Relaxed crystal structures

Y2AlN3 (C2/c), relaxed in r2SCAN:
{"group": "C2/c", "cell": {"a": 5.439, "b": 10.316, "c": 11.307, "beta": 93.75}, "sites": [["Y", "8f", 0.7592, 0.7101, 0.1483], ["Y", "8f", 0.7671, 0.3924, 0.0749], ["Al", "8f", 0.7304, 0.5026, 0.3369], ["N", "8f", 0.6683, 0.6784, 0.3717], ["N", "8f", 0.7849, 0.4003, 0.4727], ["N", "4e", 0, 0.5103, 0.25], ["N", "4e", 0, 0.8991, 0.25]]}

Y12Si24N43 (Cmm2), relaxed in r2SCAN:
{"group": "Cmm2", "cell": {"a": 14.08, "b": 13.755, "c": 9.689}, "sites": [["Y", "4c", 0.25, 0.25, 0], ["Y", "4c", 0.25, 0.25, 0.5002], ["Y", "4d", 0.1909, 0, 0.0084], ["Y", "4d", 0.1835, 0, 0.5153], ["Y", "4e", 0, 0.307, 0.0177], ["Y", "4e", 0, 0.3174, 0.504], ["Si", "8f", 0.1059, 0.1782, 0.2789], ["Si", "8f", 0.1058, 0.1818, 0.7806], ["Si", "8f", 0.1835, 0.3932, 0.2793], ["Si", "8f", 0.181, 0.3921, 0.7802], ["Si", "4d", 0.3837, 0, 0.0353], ["Si", "4d", 0.3822, 0, 0.5356], ["Si", "4e", 0, 0.0951, 0.0303], ["Si", "4e", 0, 0.1185, 0.5382], ["N", "8f", 0.0974, 0.1608, 0.1026], ["N", "8f", 0.099, 0.1774, 0.6026], ["N", "8f", 0.1757, 0.3995, 0.102], ["N", "8f", 0.1748, 0.3991, 0.6024], ["N", "8f", 0.1176, 0.2972, 0.3353], ["N", "8f", 0.1153, 0.2984, 0.8456], ["N", "8f", 0.298, 0.382, 0.3432], ["N", "8f", 0.2965, 0.3789, 0.8374], ["N", "4d", 0.3528, 0, 0.3607], ["N", "4d", 0.3522, 0, 0.8608], ["N", "4e", 0, 0.1452, 0.3618], ["N", "4e", 0, 0.1392, 0.8588], ["N", "2a", 0, 0, 0.5634], ["N", "2b", 0, 0.5, 0.0584], ["N", "2b", 0, 0.5, 0.5544]]}

Y2Si4N7 (Cm), relaxed in r2SCAN:
{"group": "Cm", "cell": {"a": 14.174, "b": 13.987, "c": 9.626, "beta": 91.14}, "sites": [["Y", "4b", 0.25, 0.2551, 0], ["Y", "4b", 0.2483, 0.2468, 0.4983], ["Y", "2a", 0.1793, 0, 0.0112], ["Y", "2a", 0.8218, 0, 0.001], ["Y", "2a", 0.1814, 0, 0.5124], ["Y", "2a", 0.8142, 0, 0.5046], ["Y", "4b", 0.0094, 0.3184, 0.0044], ["Y", "4b", -0.0048, 0.3194, 0.4935], ["Si", "4b", 0.1019, 0.1865, 0.2812], ["Si", "4b", 0.8896, 0.1876, 0.2746], ["Si", "4b", 0.1065, 0.1858, 0.7795], ["Si", "4b", 0.8952, 0.1915, 0.7798], ["Si", "4b", 0.1856, 0.3936, 0.2767], ["Si", "4b", 0.8006, 0.4016, 0.2658], ["Si", "4b", 0.1892, 0.3933, 0.7725], ["Si", "4b", 0.8137, 0.3959, 0.7908], ["Si", "2a", 0.3946, 0, 0.0608], ["Si", "2a", 0.6274, 0, 0.026], ["Si", "2a", 0.3782, 0, 0.5389], ["Si", "2a", 0.6169, 0, 0.5295], ["Si", "4b", -0.0007, 0.1194, 0.0339], ["Si", "4b", -0.0036, 0.1202, 0.5357], ["N", "4b", 0.0967, 0.1781, 0.1029], ["N", "4b", 0.8992, 0.1725, 0.0984], ["N", "4b", 0.0979, 0.1733, 0.6027], ["N", "4b", 0.903, 0.1866, 0.6015], ["N", "4b", 0.1816, 0.4006, 0.0976], ["N", "4b", 0.1766, 0.4011, 0.5958], ["N", "4b", 0.8227, 0.402, 0.6117], ["N", "4b", 0.1166, 0.3031, 0.3351], ["N", "4b", 0.8717, 0.3056, 0.3222], ["N", "4b", 0.1228, 0.3021, 0.8372], ["N", "4b", 0.8799, 0.3037, 0.854], ["N", "4b", 0.2992, 0.3781, 0.3405], ["N", "4b", 0.692, 0.3794, 0.3498], ["N", "4b", 0.3034, 0.3772, 0.8337], ["N", "4b", 0.6994, 0.3783, 0.8477], ["N", "2a", 0.3363, 0, 0.3676], ["N", "2a", 0.6518, 0, 0.3553], ["N", "2a", 0.3412, 0, 0.8849], ["N", "2a", 0.6632, 0, 0.8548], ["N", "4b", -0.0047, 0.1584, 0.3615], ["N", "4b", 0.001, 0.1563, 0.8605], ["N", "2a", 0.0011, 0, 0.0442], ["N", "2a", -0.0123, 0, 0.5468], ["N", "2a", 0.5108, 0, 0.0243], ["N", "2a", 0.4981, 0, 0.5413]]}

Y2Si4N7 (P1), relaxed in r2SCAN:
{"group": "P1", "cell": {"a": 9.879, "b": 10.025, "c": 9.629, "alpha": 90.82, "beta": 90.23, "gamma": 89.79}, "sites": [["Y", "1a", 0.9949, 0.5051, 0], ["Y", "1a", 0.5078, 0.9967, 0.0065], ["Y", "1a", 0.0063, 0.4961, 0.5006], ["Y", "1a", 0.5002, -0.0001, 0.5032], ["Y", "1a", 0.1892, 0.182, 0.0223], ["Y", "1a", 0.8233, 0.822, 0.0072], ["Y", "1a", 0.1832, 0.1835, 0.517], ["Y", "1a", 0.823, 0.8108, 0.5092], ["Y", "1a", 0.6975, 0.3204, 0.0053], ["Y", "1a", 0.3204, 0.6955, 0.0077], ["Y", "1a", 0.6779, 0.3091, 0.4968], ["Y", "1a", 0.3245, 0.6811, 0.4998], ["Si", "1a", 0.9225, 0.2898, 0.2817], ["Si", "1a", 0.2927, 0.9166, 0.2859], ["Si", "1a", 0.7108, 0.075, 0.2793], ["Si", "1a", 0.0839, 0.7011, 0.2777], ["Si", "1a", 0.9293, 0.291, 0.7812], ["Si", "1a", 0.2947, 0.9224, 0.7848], ["Si", "1a", 0.711, 0.0814, 0.7818], ["Si", "1a", 0.0865, 0.7049, 0.7833], ["Si", "1a", 0.7932, 0.5742, 0.2794], ["Si", "1a", 0.5893, 0.7946, 0.282], ["Si", "1a", 0.4048, 0.1914, 0.2701], ["Si", "1a", 0.2192, 0.4071, 0.2716], ["Si", "1a", 0.7964, 0.5805, 0.7778], ["Si", "1a", 0.5852, 0.7932, 0.7782], ["Si", "1a", 0.4223, 0.2074, 0.7908], ["Si", "1a", 0.2153, 0.4199, 0.7915], ["Si", "1a", 0.4201, 0.3839, 0.0503], ["Si", "1a", 0.6201, 0.6293, 0.0348], ["Si", "1a", 0.3841, 0.3777, 0.5406], ["Si", "1a", 0.6227, 0.6155, 0.5344], ["Si", "1a", 0.8861, 0.1192, 0.036], ["Si", "1a", 0.1211, 0.8827, 0.0386], ["Si", "1a", 0.8835, 0.1158, 0.5371], ["Si", "1a", 0.1224, 0.8762, 0.5397], ["N", "1a", 0.9255, 0.2754, 0.1038], ["N", "1a", 0.2776, 0.9216, 0.108], ["N", "1a", 0.731, 0.0738, 0.1019], ["N", "1a", 0.0751, 0.728, 0.1021], ["N", "1a", 0.9379, 0.2686, 0.6038], ["N", "1a", 0.2788, 0.9191, 0.6078], ["N", "1a", 0.7233, 0.089, 0.6042], ["N", "1a", 0.088, 0.7179, 0.6048], ["N", "1a", 0.7727, 0.5696, 0.1009], ["N", "1a", 0.5992, 0.7884, 0.1039], ["N", "1a", 0.7818, 0.5802, 0.6006], ["N", "1a", 0.5784, 0.7715, 0.601], ["N", "1a", 0.4251, 0.2245, 0.6125], ["N", "1a", 0.2288, 0.4208, 0.6116], ["N", "1a", 0.8191, 0.4173, 0.3411], ["N", "1a", 0.4277, 0.8196, 0.3385], ["N", "1a", 0.5724, 0.1694, 0.3305], ["N", "1a", 0.1906, 0.5708, 0.3246], ["N", "1a", 0.8258, 0.4223, 0.8357], ["N", "1a", 0.4286, 0.8268, 0.845], ["N", "1a", 0.5804, 0.1751, 0.8529], ["N", "1a", 0.1848, 0.5775, 0.8529], ["N", "1a", 0.9264, 0.6703, 0.341], ["N", "1a", 0.6911, 0.9199, 0.3475], ["N", "1a", 0.3126, 0.0695, 0.3607], ["N", "1a", 0.0836, 0.316, 0.3399], ["N", "1a", 0.926, 0.6789, 0.8416], ["N", "1a", 0.6912, 0.9205, 0.8346], ["N", "1a", 0.319, 0.0806, 0.8501], ["N", "1a", 0.0852, 0.3221, 0.8531], ["N", "1a", 0.3498, 0.3356, 0.3672], ["N", "1a", 0.6563, 0.6522, 0.3603], ["N", "1a", 0.3526, 0.3457, 0.8798], ["N", "1a", 0.6578, 0.6553, 0.8601], ["N", "1a", 0.8469, 0.154, 0.3633], ["N", "1a", 0.1585, 0.8351, 0.366], ["N", "1a", 0.8513, 0.1561, 0.8625], ["N", "1a", 0.1564, 0.8464, 0.8638], ["N", "1a", 0.0057, 0.0033, 0.0517], ["N", "1a", 0.9963, 0.9897, 0.5497], ["N", "1a", 0.4773, 0.5431, 0.0493], ["N", "1a", 0.5051, 0.4958, 0.5466]]}

Y6Si3N10 (R-3c), relaxed in r2SCAN:
{"group": "R-3c", "cell": {"a": 11.26, "c": 15.711}, "sites": [["Y", "36f", 0.1609, 0.2111, 0.3964], ["Si", "18e", 0.1562, 0, 0.25], ["N", "18e", 0.856, 0, 0.25], ["N", "36f", 0.245, 0.9985, 0.3374], ["N", "6b", 0, 0, 0]]}

YAlN2 (Pnma), relaxed in r2SCAN:
{"group": "Pnma", "cell": {"a": 5.584, "b": 3.184, "c": 10.814}, "sites": [["Y", "4c", 0.6972, 0.75, 0.3717], ["Al", "4c", 0.2132, 0.25, 0.3639], ["N", "4c", 0.2596, 0.75, 0.4587], ["N", "4c", 0.9537, 0.25, 0.2576]]}

Y2Be3N4 (Fmmm), relaxed in r2SCAN:
{"group": "Fmmm", "cell": {"a": 7.896, "b": 7.991, "c": 6.294}, "sites": [["Y", "8f", 0.25, 0.25, 0.25], ["Be", "8g", 0.1141, 0, 0], ["Be", "4b", 0, 0, 0.5], ["N", "8h", 0, 0.1709, 0], ["N", "8g", 0.3086, 0, 0]]}
